Relaxed structures: Pm-3m NbIr3(100) on Fm-3m Au(111)

6 cells of NbIr3(100) on 12 of Au(111), with [012] along [10-1]; the film is strained by +1.8% and −4.9% in the plane and +1.2% along its normal. The learned potential PET-MAD placed the film on the substrate, for up to three pairs of terminations. DFT then relaxed up to 6 Å on each side of the interface, with the rest of the substrate held and the rest of the film rigid, and the same atoms of each slab alone.

The interface (60 Au, 54 Ir and 18 Nb atoms), relaxed in r2SCAN+rVV10:
132
Lattice="-8.722 0 0 2.9074 -10.0714 0 0 0 34.56" pbc="T T F"
Au -5.813 -8.396 6.502
Au -2.906 -8.396 6.502
Au 0.001 -8.396 6.502
Au -4.359 -5.878 6.502
Au -1.452 -5.878 6.502
Au 1.455 -5.878 6.502
Au -5.813 -3.36 6.502
Au -2.906 -3.36 6.502
Au 0.001 -3.36 6.502
Au -7.267 -0.842 6.502
Au -4.36 -0.842 6.502
Au -1.452 -0.842 6.502
Au -4.361 -7.558 8.93
Au -1.453 -7.558 8.93
Au 1.454 -7.558 8.93
Au -5.815 -5.04 8.93
Au -2.907 -5.04 8.93
Au 0 -5.04 8.93
Au -7.268 -2.522 8.93
Au -4.361 -2.522 8.93
Au -1.454 -2.522 8.93
Au -5.814 -0.004 8.93
Au -2.907 -0.004 8.93
Au 0 -0.004 8.93
Au -4.361 -9.232 11.301
Au -1.454 -9.232 11.301
Au 1.454 -9.232 11.301
Au -5.815 -6.714 11.301
Au -2.907 -6.714 11.301
Au 0 -6.714 11.301
Au -7.268 -4.196 11.301
Au -4.361 -4.196 11.301
Au -1.454 -4.196 11.301
Au -5.815 -1.679 11.301
Au -2.907 -1.679 11.301
Au 0 -1.679 11.301
Au -2.8 -3.368 13.616
Au -1.448 -0.891 13.642
Au -7.292 -0.798 13.639
Au -4.378 -0.821 13.605
Au -3 -8.367 13.658
Au -0.06 -8.45 13.682
Au -1.389 -5.909 13.675
Au -4.315 -5.828 13.72
Au 0.112 -3.379 13.678
Au -5.722 -3.291 13.672
Au -5.893 -8.402 13.777
Au 1.526 -5.878 13.755
Au -4.531 -9.325 16.133
Au -0.034 -5.059 16.11
Au 1.491 -10.068 16.198
Au -1.876 -8.45 16.159
Au 0.748 -7.565 16.172
Au -5.319 -6.821 16.155
Au -2.681 -5.951 16.152
Au -6.073 -4.313 16.191
Au -3.439 -3.447 16.218
Au -0.792 -2.542 16.15
Au -6.786 -1.796 16.156
Au -4.091 -0.91 16.256
Nb -0.227 -9.286 18.349
Nb -3.627 -7.625 18.331
Ir -0.966 -6.773 18.348
Nb 1.692 -5.94 18.344
Nb -1.692 -4.259 18.33
Ir 0.963 -3.426 18.349
Nb 0.253 -0.903 18.326
Ir 2.433 -8.454 18.353
Ir -4.36 -5.108 18.356
Nb -5.103 -2.59 18.351
Ir -2.416 -1.741 18.37
Ir -5.815 -0.066 18.36
Ir -4.602 -9.298 20.269
Ir -1.935 -8.456 20.27
Ir 0.731 -7.617 20.274
Ir -5.326 -6.78 20.271
Ir -2.662 -5.94 20.268
Ir -0.001 -5.101 20.271
Ir -6.059 -4.263 20.273
Ir -3.389 -3.424 20.27
Ir -0.721 -2.583 20.269
Ir -6.785 -1.744 20.276
Ir -4.118 -0.904 20.273
Ir -1.447 -0.064 20.274
Nb -0.239 -9.297 22.294
Ir 2.426 -8.458 22.253
Nb -3.632 -7.617 22.294
Ir -0.968 -6.779 22.253
Nb 1.698 -5.94 22.295
Ir -4.358 -5.1 22.252
Nb -1.694 -4.262 22.294
Ir 0.97 -3.422 22.254
Nb -5.085 -2.582 22.294
Ir -2.42 -1.744 22.252
Nb 0.244 -0.904 22.296
Ir -5.813 -0.064 22.253
Ir -4.602 -9.297 24.224
Ir -1.935 -8.457 24.217
Ir 0.728 -7.619 24.224
Ir -5.327 -6.779 24.217
Ir -2.664 -5.94 24.224
Ir 0.003 -5.1 24.217
Ir -6.056 -4.262 24.224
Ir -3.389 -3.422 24.217
Ir -0.726 -2.583 24.224
Ir -6.781 -1.743 24.217
Ir -4.118 -0.905 24.224
Ir -1.451 -0.065 24.217
Ir 2.424 -8.458 26.2
Ir -0.968 -6.779 26.2
Ir -4.36 -5.101 26.2
Ir 0.971 -3.422 26.2
Ir -2.421 -1.743 26.2
Ir -5.813 -0.065 26.2
Nb -0.238 -9.297 26.256
Nb -3.63 -7.618 26.256
Nb 1.701 -5.94 26.256
Nb -1.691 -4.261 26.256
Nb -5.083 -2.583 26.256
Nb 0.247 -0.904 26.256
Ir -4.599 -9.297 28.074
Ir -1.933 -8.46 28.064
Ir 0.731 -7.619 28.074
Ir -5.325 -6.781 28.064
Ir -2.661 -5.94 28.074
Ir 0.005 -5.102 28.064
Ir -6.053 -4.262 28.074
Ir -3.387 -3.424 28.064
Ir -0.723 -2.583 28.074
Ir -6.779 -1.745 28.064
Ir -4.115 -0.905 28.074
Ir -1.449 -0.067 28.064

The strained slab of Pm-3m NbIr3(100) alone (54 Ir and 18 Nb atoms), relaxed in r2SCAN+rVV10:
72
Lattice="-8.722 0 0 2.9074 -10.0714 0 0 0 23.04" pbc="T T F"
Nb -0.242 -9.295 6.611
Nb -3.636 -7.618 6.611
Nb 1.696 -5.938 6.611
Nb -1.696 -4.26 6.611
Nb -5.09 -2.582 6.611
Nb 0.242 -0.902 6.611
Ir 2.419 -8.457 6.713
Ir -0.973 -6.778 6.713
Ir -4.363 -5.1 6.713
Ir 0.966 -3.421 6.713
Ir -2.426 -1.743 6.713
Ir -5.817 -0.064 6.713
Ir -4.606 -9.296 8.597
Ir -1.941 -8.457 8.597
Ir 0.724 -7.618 8.598
Ir -5.332 -6.778 8.597
Ir -2.668 -5.939 8.598
Ir -0.002 -5.099 8.597
Ir -6.06 -4.261 8.597
Ir -3.394 -3.421 8.597
Ir -0.73 -2.582 8.598
Ir -6.786 -1.742 8.597
Ir -4.121 -0.903 8.598
Ir -1.456 -0.064 8.597
Nb -0.245 -9.296 10.589
Ir 2.42 -8.457 10.566
Nb -3.636 -7.617 10.589
Ir -0.971 -6.778 10.566
Nb 1.694 -5.939 10.589
Ir -4.364 -5.099 10.566
Nb -1.698 -4.26 10.589
Ir 0.967 -3.421 10.566
Nb -5.09 -2.582 10.589
Ir -2.425 -1.742 10.566
Nb 0.24 -0.903 10.589
Ir -5.817 -0.064 10.566
Ir -4.607 -9.296 12.533
Ir -1.94 -8.456 12.525
Ir 0.723 -7.618 12.533
Ir -5.332 -6.778 12.525
Ir -2.669 -5.939 12.533
Ir -0.002 -5.099 12.525
Ir -6.061 -4.261 12.533
Ir -3.394 -3.421 12.525
Ir -0.731 -2.582 12.533
Ir -6.785 -1.742 12.525
Ir -4.122 -0.904 12.533
Ir -1.455 -0.064 12.525
Ir 2.42 -8.457 14.509
Ir -0.972 -6.778 14.509
Ir -4.364 -5.099 14.509
Ir 0.966 -3.421 14.509
Ir -2.426 -1.742 14.509
Ir -5.818 -0.064 14.509
Nb -0.242 -9.296 14.565
Nb -3.634 -7.617 14.565
Nb 1.696 -5.939 14.565
Nb -1.696 -4.26 14.565
Nb -5.088 -2.582 14.565
Nb 0.242 -0.903 14.565
Ir -4.604 -9.296 16.383
Ir -1.938 -8.459 16.373
Ir 0.726 -7.618 16.383
Ir -5.33 -6.78 16.373
Ir -2.666 -5.939 16.383
Ir 0 -5.101 16.373
Ir -6.058 -4.261 16.383
Ir -3.391 -3.423 16.373
Ir -0.728 -2.582 16.383
Ir -6.783 -1.744 16.373
Ir -4.119 -0.904 16.383
Ir -1.453 -0.066 16.373

The interface (60 Au, 54 Ir and 18 Nb atoms), relaxed in r2SCAN+rVV10:
132
Lattice="-8.722 0 0 2.9074 -10.0714 0 0 0 35.84" pbc="T T F"
Au -5.813 -8.396 7.074
Au -2.906 -8.396 7.074
Au 0.001 -8.396 7.074
Au -4.359 -5.878 7.074
Au -1.452 -5.878 7.074
Au 1.455 -5.878 7.074
Au -5.813 -3.36 7.074
Au -2.906 -3.36 7.074
Au 0.001 -3.36 7.074
Au -7.267 -0.842 7.074
Au -4.36 -0.842 7.074
Au -1.452 -0.842 7.074
Au -4.361 -7.558 9.502
Au -1.453 -7.558 9.502
Au 1.454 -7.558 9.502
Au -5.815 -5.04 9.502
Au -2.907 -5.04 9.502
Au 0 -5.04 9.502
Au -7.268 -2.522 9.502
Au -4.361 -2.522 9.502
Au -1.454 -2.522 9.502
Au -5.814 -0.004 9.502
Au -2.907 -0.004 9.502
Au 0 -0.004 9.502
Au -4.361 -9.232 11.873
Au -1.454 -9.232 11.873
Au 1.454 -9.232 11.873
Au -5.815 -6.714 11.873
Au -2.907 -6.714 11.873
Au 0 -6.714 11.873
Au -7.268 -4.196 11.873
Au -4.361 -4.196 11.873
Au -1.454 -4.196 11.873
Au -5.815 -1.679 11.873
Au -2.907 -1.679 11.873
Au 0 -1.679 11.873
Au -5.782 -8.382 14.215
Au 1.526 -5.888 14.207
Au -5.791 -3.408 14.201
Au -2.916 -3.37 14.171
Au -0.013 -3.36 14.151
Au -4.437 -0.82 14.221
Au -1.532 -0.789 14.158
Au -0.032 -8.367 14.252
Au -4.285 -5.922 14.26
Au -1.435 -5.9 14.253
Au -7.314 -0.83 14.261
Au -2.892 -8.419 14.363
Au -1.483 -2.402 16.442
Au 2.596 -10.052 16.538
Au 0.166 -5.032 16.504
Au -7.272 -2.685 16.469
Au -4.351 -2.464 16.518
Au -0.366 -9.919 16.631
Au 1.425 -7.553 16.558
Au -2.744 -4.84 16.626
Au -4.357 -7.689 16.697
Au -5.548 -5.147 16.656
Au -1.526 -7.337 16.811
Au -6.166 -0.189 16.823
Ir -5.927 -7.045 18.948
Ir -5.161 -9.579 18.991
Ir -2.518 -8.745 18.991
Ir 0.138 -7.911 18.976
Ir -3.252 -6.236 18.956
Ir -0.611 -5.398 19.015
Ir -6.709 -4.531 18.971
Ir -3.997 -3.716 18.955
Ir -1.285 -2.875 19.024
Ir -7.367 -2.013 19.027
Ir -4.701 -1.19 18.966
Ir -1.997 -0.367 18.965
Nb -0.815 -9.587 20.785
Nb -4.223 -7.903 20.803
Nb 1.1 -6.224 20.799
Nb -2.301 -4.549 20.803
Nb -5.681 -2.873 20.79
Nb -0.333 -1.184 20.828
Ir 1.846 -8.737 20.876
Ir -1.566 -7.069 20.907
Ir -4.951 -5.391 20.878
Ir 0.368 -3.709 20.919
Ir -3.009 -2.033 20.883
Ir -6.387 -0.346 20.918
Ir -5.188 -9.579 22.864
Ir -2.522 -8.743 22.859
Ir 0.139 -7.905 22.855
Ir -5.92 -7.066 22.853
Ir -3.26 -6.228 22.859
Ir -0.59 -5.386 22.858
Ir -6.643 -4.548 22.862
Ir -3.981 -3.708 22.852
Ir -1.321 -2.87 22.873
Ir -7.37 -2.03 22.859
Ir -4.703 -1.191 22.86
Ir -2.042 -0.35 22.852
Nb -0.83 -9.583 24.78
Ir 1.834 -8.743 24.821
Nb -4.222 -7.904 24.78
Ir -1.558 -7.064 24.821
Nb 1.108 -6.226 24.78
Ir -4.95 -5.386 24.821
Nb -2.284 -4.547 24.78
Ir 0.38 -3.707 24.821
Nb -5.676 -2.869 24.78
Ir -3.011 -2.029 24.821
Nb -0.346 -1.19 24.78
Ir -6.403 -0.35 24.821
Ir -5.194 -9.586 26.796
Ir -2.525 -8.745 26.791
Ir 0.137 -7.907 26.796
Ir -5.917 -7.066 26.791
Ir -3.255 -6.229 26.796
Ir -0.587 -5.388 26.791
Ir -6.647 -4.55 26.796
Ir -3.979 -3.709 26.791
Ir -1.317 -2.872 26.796
Ir -7.37 -2.03 26.791
Ir -4.709 -1.193 26.796
Ir -2.04 -0.352 26.791
Nb -0.829 -9.581 28.741
Ir 1.836 -8.747 28.692
Nb -4.221 -7.903 28.741
Ir -1.556 -7.068 28.692
Nb 1.109 -6.224 28.741
Ir -4.948 -5.39 28.692
Nb -2.283 -4.545 28.741
Ir 0.382 -3.711 28.692
Nb -5.675 -2.867 28.741
Ir -3.01 -2.033 28.692
Nb -0.345 -1.188 28.741
Ir -6.402 -0.354 28.692

The strained slab of Pm-3m NbIr3(100) alone (54 Ir and 18 Nb atoms), relaxed in r2SCAN+rVV10:
72
Lattice="-8.722 0 0 2.9074 -10.0714 0 0 0 23.04" pbc="T T F"
Ir -5.202 -9.57 6.641
Ir -2.537 -8.731 6.64
Ir 0.128 -7.892 6.641
Ir -5.929 -7.052 6.64
Ir -3.264 -6.213 6.641
Ir -0.599 -5.374 6.64
Ir -6.656 -4.535 6.641
Ir -3.991 -3.695 6.64
Ir -1.325 -2.856 6.641
Ir -7.383 -2.017 6.64
Ir -4.717 -1.177 6.641
Ir -2.053 -0.338 6.64
Nb -0.841 -9.57 8.432
Nb -4.233 -7.891 8.432
Nb 1.097 -6.213 8.432
Nb -2.295 -4.534 8.432
Nb -5.687 -2.856 8.432
Nb -0.357 -1.177 8.432
Ir 1.824 -8.731 8.546
Ir -1.568 -7.052 8.546
Ir -4.96 -5.373 8.546
Ir 0.371 -3.695 8.546
Ir -3.021 -2.016 8.546
Ir -6.413 -0.338 8.546
Ir -5.202 -9.57 10.492
Ir -2.537 -8.731 10.492
Ir 0.128 -7.892 10.492
Ir -5.929 -7.052 10.492
Ir -3.264 -6.213 10.492
Ir -0.598 -5.374 10.492
Ir -6.656 -4.535 10.492
Ir -3.99 -3.695 10.492
Ir -1.326 -2.856 10.492
Ir -7.382 -2.017 10.492
Ir -4.718 -1.177 10.492
Ir -2.052 -0.338 10.492
Nb -0.841 -9.57 12.423
Nb -4.232 -7.891 12.423
Nb 1.098 -6.213 12.423
Nb -2.294 -4.534 12.423
Nb -5.686 -2.856 12.423
Nb -0.356 -1.177 12.423
Ir 1.824 -8.73 12.464
Ir -1.568 -7.052 12.464
Ir -4.96 -5.373 12.464
Ir 0.37 -3.695 12.464
Ir -3.022 -2.016 12.464
Ir -6.414 -0.338 12.464
Ir -5.204 -9.573 14.439
Ir -2.535 -8.732 14.434
Ir 0.126 -7.895 14.439
Ir -5.927 -7.054 14.434
Ir -3.266 -6.216 14.439
Ir -0.597 -5.375 14.434
Ir -6.658 -4.538 14.439
Ir -3.989 -3.696 14.434
Ir -1.327 -2.859 14.439
Ir -7.381 -2.018 14.434
Ir -4.719 -1.181 14.439
Ir -2.05 -0.339 14.434
Ir 1.826 -8.734 16.335
Ir -1.566 -7.056 16.335
Ir -4.958 -5.377 16.335
Ir 0.372 -3.699 16.335
Ir -3.02 -2.02 16.335
Ir -6.412 -0.342 16.335
Nb -0.84 -9.569 16.384
Nb -4.231 -7.89 16.384
Nb 1.099 -6.211 16.384
Nb -2.293 -4.533 16.384
Nb -5.685 -2.854 16.384
Nb -0.355 -1.176 16.384
